Relaxed structures: P41212 TeO2(101) on P4/nmm SrHCl(001)

2 cells of TeO2(101) on 5 of SrHCl(001), with [010] along [120]; the film is strained by +1.8% and −4.4% in the plane and +1.6% along its normal. The learned potential PET-MAD placed the film on the substrate, for up to three pairs of terminations. DFT then relaxed up to 6 Å on each side of the interface, with the rest of the substrate held and the rest of the film rigid, and the same atoms of each slab alone.

The interface (30 Cl, 30 H, 80 O, 30 Sr and 40 Te atoms), relaxed in r2SCAN+rVV10:
210
Lattice="4.0846 8.1691 0 -8.1691 4.0846 0 0 0 53.76" pbc="T T F"
Cl -6.124 4.09 6.679
Cl -2.04 4.09 6.679
Cl 2.045 4.09 6.679
Cl -2.04 8.174 6.679
Cl 2.045 8.174 6.679
Sr -4.081 2.046 7.793
Sr 0.003 2.046 7.793
Sr -4.081 6.13 7.793
Sr 0.003 6.13 7.793
Sr -4.081 10.215 7.793
H 0.001 0.001 9.197
H -2.044 2.044 9.196
H -4.084 4.086 9.197
H 0.001 4.086 9.197
H -6.129 6.129 9.196
H -2.044 6.129 9.196
H 2.04 6.129 9.196
H -4.084 8.17 9.197
H 0.001 8.17 9.197
H -2.044 10.213 9.196
Sr -6.128 4.087 10.592
Sr -2.043 4.087 10.592
Sr 2.041 4.087 10.592
Sr -2.043 8.171 10.592
Sr 2.041 8.171 10.592
Cl -4.085 2.042 11.644
Cl 0 2.042 11.644
Cl -4.085 6.127 11.644
Cl 0 6.127 11.644
Cl -4.085 10.211 11.644
Cl -6.127 4.085 13.7
Cl -2.042 4.085 13.7
Cl 2.042 4.085 13.7
Cl -2.042 8.169 13.7
Cl 2.042 8.169 13.7
Sr -4.085 2.042 14.735
Sr 0 2.042 14.735
Sr -4.085 6.127 14.735
Sr 0 6.127 14.735
Sr -4.085 10.211 14.735
H 0 0 16.143
H -2.042 2.042 16.143
H -4.085 4.085 16.143
H 0 4.085 16.143
H -6.127 6.127 16.143
H -2.042 6.127 16.143
H 2.042 6.127 16.143
H -4.085 8.169 16.143
H 0 8.169 16.143
H -2.042 10.211 16.143
Sr -6.127 4.085 17.551
Sr -2.042 4.085 17.551
Sr 2.042 4.085 17.551
Sr -2.042 8.169 17.551
Sr 2.042 8.169 17.551
Cl -4.085 2.042 18.586
Cl 0 2.042 18.586
Cl -4.085 6.127 18.586
Cl 0 6.127 18.586
Cl -4.085 10.211 18.586
Cl -6.127 4.085 20.642
Cl -2.042 4.085 20.642
Cl 2.042 4.085 20.642
Cl -2.042 8.169 20.642
Cl 2.042 8.169 20.642
Sr 0.017 2.031 21.692
Sr -4.071 6.117 21.672
Sr -0.02 6.128 21.653
Sr -4.057 10.233 21.67
Sr -0.025 10.22 21.677
H -2.073 2.041 23.048
H 0.004 4.1 23.005
H 2.038 6.138 23.024
H -8.155 4.077 23.067
H -4.1 4.072 23.098
H -6.061 6.109 23.054
H -2.051 6.139 23.064
H -4.039 8.197 23.063
H -0.041 8.165 23.069
H -2.044 10.222 23.141
Sr -6.072 8.18 24.341
Sr 1.995 8.162 24.382
Sr -2.061 4.085 24.452
Sr -2.056 8.167 24.54
Sr -6.071 4.083 24.648
Cl 0.086 2.101 25.172
Cl -0.054 6.019 25.406
Cl -4.022 6.149 25.539
Cl 0.028 10.176 25.537
Cl -4.174 10.346 25.51
O -1.349 3.408 27.641
O -6.471 4.269 27.723
O 1.093 7.74 27.72
Te 1.964 6.062 27.939
O -4.561 8.378 27.943
Te -0.332 1.864 28.014
O -1.702 8.47 28.181
O -3.744 4.329 28.314
Te -2.104 5.164 28.67
Te -0.077 9.319 28.677
O 1.059 2.757 28.923
O 3.276 6.831 29.054
Te -5.547 4.416 29.306
Te -3.457 8.482 29.401
O 0.855 5.46 29.451
O -1.335 1.413 29.63
O -3.026 6.641 29.758
O -1.116 10.739 29.756
O -1.664 4.392 30.337
O 0.242 8.467 30.343
O -5.211 7.884 30.621
O -7.282 3.935 30.655
Te 1.108 3.959 30.675
Te 3.123 8.038 30.767
Te -2.743 3.313 31.899
Te -0.706 7.394 31.895
O -4.042 4.67 31.952
O -2.025 8.734 31.992
O -0.685 1.461 32.117
O 1.397 5.521 32.084
O -4.202 10.219 32.548
O -6.253 6.127 32.556
Te -4.426 6.532 32.886
Te -2.373 10.615 32.884
O -1.377 3.993 33.011
O 0.665 8.078 33.011
Te 0.234 1.685 33.745
O -3.652 2.635 33.67
Te 2.276 5.77 33.745
O -1.61 6.72 33.67
O -7.205 4.05 34.094
O -5.162 8.134 34.094
O -4.099 5.675 34.545
O -2.056 9.76 34.545
O -1.52 0.773 34.615
O 0.523 4.857 34.615
Te -1.336 5.179 34.762
Te 0.706 9.263 34.762
Te -5.092 4.486 36.023
Te -3.049 8.57 36.023
O -6.399 5.858 36.101
O -4.356 9.943 36.101
O -2.946 2.601 36.193
O -0.904 6.686 36.193
O -0.402 3.227 36.699
O 1.64 7.311 36.699
Te 1.436 3.634 37.026
Te 3.478 7.719 37.026
O -3.69 5.15 37.119
O -1.648 9.234 37.119
O -5.965 3.792 37.779
O -3.923 7.876 37.779
Te -2.079 2.842 37.854
Te -0.036 6.926 37.854
O -1.348 1.122 38.203
O 0.694 5.206 38.203
O -3.832 1.929 38.723
O -1.79 6.014 38.723
O -6.411 6.832 38.653
O -4.369 10.916 38.653
Te -3.649 6.335 38.87
Te -1.607 10.419 38.87
Te 0.765 1.558 40.131
Te 2.807 5.642 40.131
O -0.542 2.93 40.21
O 1.5 7.015 40.21
O -5.259 3.757 40.301
O -3.216 7.842 40.301
O -2.715 4.383 40.807
O -0.672 8.467 40.807
Te -0.877 4.79 41.135
Te 1.166 8.875 41.135
O -6.003 6.306 41.227
O -3.961 10.391 41.227
O -0.109 0.863 41.887
O 1.934 4.948 41.887
Te -4.391 3.998 41.962
Te -2.349 8.083 41.962
O -3.637 2.284 42.331
O -1.595 6.369 42.331
O -0.511 3.916 42.777
O 1.531 8.001 42.777
O -6.164 3.139 42.863
O -4.121 7.224 42.863
Te -5.971 7.499 42.993
Te -3.928 11.584 42.993
O -2.841 4.226 44.147
O -0.798 8.311 44.147
Te -1.645 2.799 44.196
Te 0.397 6.884 44.196
O -7.728 4.9 44.519
O -5.685 8.985 44.519
O -5.112 5.115 45.122
O -3.07 9.2 45.122
O -0.307 3.561 45.403
Te -3.418 5.942 45.392
O 1.735 7.645 45.403
Te -1.376 10.027 45.392
O -2.639 2.225 45.94
O -0.597 6.309 45.94
Te -6.929 5.013 46.243
Te -4.886 9.097 46.243
O -4.479 7.286 46.614
O -2.437 11.37 46.614
O -2.71 5.001 46.856
O -0.668 9.086 46.856
Te -0.52 4.72 46.969
Te 1.522 8.804 46.969
O -0.623 0.67 47.12
O 1.419 4.755 47.12

The strained slab of P41212 TeO2(101) alone (80 O and 40 Te atoms), relaxed in r2SCAN+rVV10:
120
Lattice="4.0846 8.1691 0 -8.1691 4.0846 0 0 0 33.6" pbc="T T F"
O -1.233 3.513 7.148
O 0.809 7.598 7.148
Te -0.081 1.967 7.293
Te 1.962 6.052 7.293
O -6.689 4.452 7.381
O -4.647 8.537 7.381
O -3.808 4.425 7.648
O -1.766 8.509 7.648
Te -2.115 5.171 8.014
Te -0.074 9.255 8.014
O 1.217 2.861 8.315
O 3.259 6.946 8.315
O -1.129 1.408 8.833
Te -5.522 4.456 8.84
O 0.914 5.492 8.833
Te -3.48 8.54 8.841
O -5.146 2.62 9.127
O -3.104 6.704 9.127
O -1.723 4.472 9.729
O 0.319 8.556 9.729
O -7.245 3.861 10.092
Te 1.117 3.997 10.064
O -5.202 7.945 10.092
Te 3.159 8.082 10.064
Te -2.747 3.346 11.255
O -4.065 4.682 11.335
Te -0.704 7.431 11.254
O -2.023 8.767 11.335
O -0.677 1.491 11.447
O 1.366 5.575 11.447
O -6.259 6.161 11.916
O -4.216 10.246 11.917
Te -4.429 6.567 12.248
Te -2.386 10.652 12.248
O -1.386 4.025 12.368
O 0.656 8.109 12.368
O -3.661 2.666 13.027
O -1.618 6.751 13.027
Te 0.226 1.717 13.102
Te 2.268 5.801 13.102
O -7.213 4.081 13.452
O -5.171 8.166 13.452
O -4.107 5.707 13.902
O -2.065 9.791 13.902
O -1.528 0.804 13.972
O 0.514 4.888 13.972
Te -1.345 5.21 14.119
Te 0.698 9.294 14.119
Te -5.1 4.517 15.38
Te -3.058 8.602 15.38
O -2.954 2.632 15.55
O -6.407 5.889 15.459
O -0.912 6.717 15.55
O -4.365 9.974 15.459
O -0.41 3.258 16.056
O 1.632 7.342 16.056
Te 1.428 3.665 16.384
Te 3.47 7.75 16.384
O -3.699 5.181 16.476
O -1.656 9.265 16.476
O -5.973 3.823 17.136
O -3.931 7.907 17.136
Te -2.087 2.873 17.211
Te -0.045 6.957 17.211
O -1.356 1.153 17.56
O 0.686 5.237 17.56
O -6.42 6.863 18.01
O -4.377 10.947 18.01
O -3.84 1.96 18.08
O -1.798 6.045 18.08
Te -3.657 6.366 18.227
Te -1.615 10.451 18.227
Te 0.756 1.589 19.488
Te 2.799 5.673 19.488
O -0.55 2.961 19.567
O 1.492 7.046 19.567
O -5.267 3.788 19.658
O -3.225 7.873 19.658
O -2.723 4.414 20.164
O -0.681 8.499 20.164
Te -0.885 4.822 20.492
Te 1.157 8.906 20.492
O -6.011 6.337 20.584
O -3.969 10.422 20.584
O -0.117 0.895 21.244
O 1.926 4.979 21.244
Te -4.399 4.029 21.319
Te -2.357 8.114 21.319
O -3.645 2.315 21.688
O -1.603 6.4 21.688
O -0.519 3.948 22.134
O 1.523 8.032 22.134
O -6.172 3.17 22.22
O -4.13 7.255 22.22
Te -5.979 7.53 22.35
Te -3.937 11.615 22.35
O -2.849 4.257 23.505
O -0.807 8.342 23.505
Te -1.653 2.83 23.553
Te 0.389 6.915 23.553
O -7.736 4.931 23.876
O -5.694 9.016 23.876
O -5.12 5.146 24.479
O -3.078 9.231 24.479
Te -3.427 5.974 24.749
Te -1.384 10.058 24.749
O -0.316 3.592 24.76
O 1.727 7.676 24.76
O -2.647 2.256 25.298
O -0.605 6.341 25.298
Te -6.937 5.044 25.6
Te -4.895 9.129 25.6
O -4.487 7.317 25.971
O -2.445 11.401 25.971
O -2.719 5.032 26.213
O -0.676 9.117 26.213
Te -0.528 4.751 26.326
Te 1.514 8.835 26.326
O -0.632 0.701 26.477
O 1.411 4.786 26.477
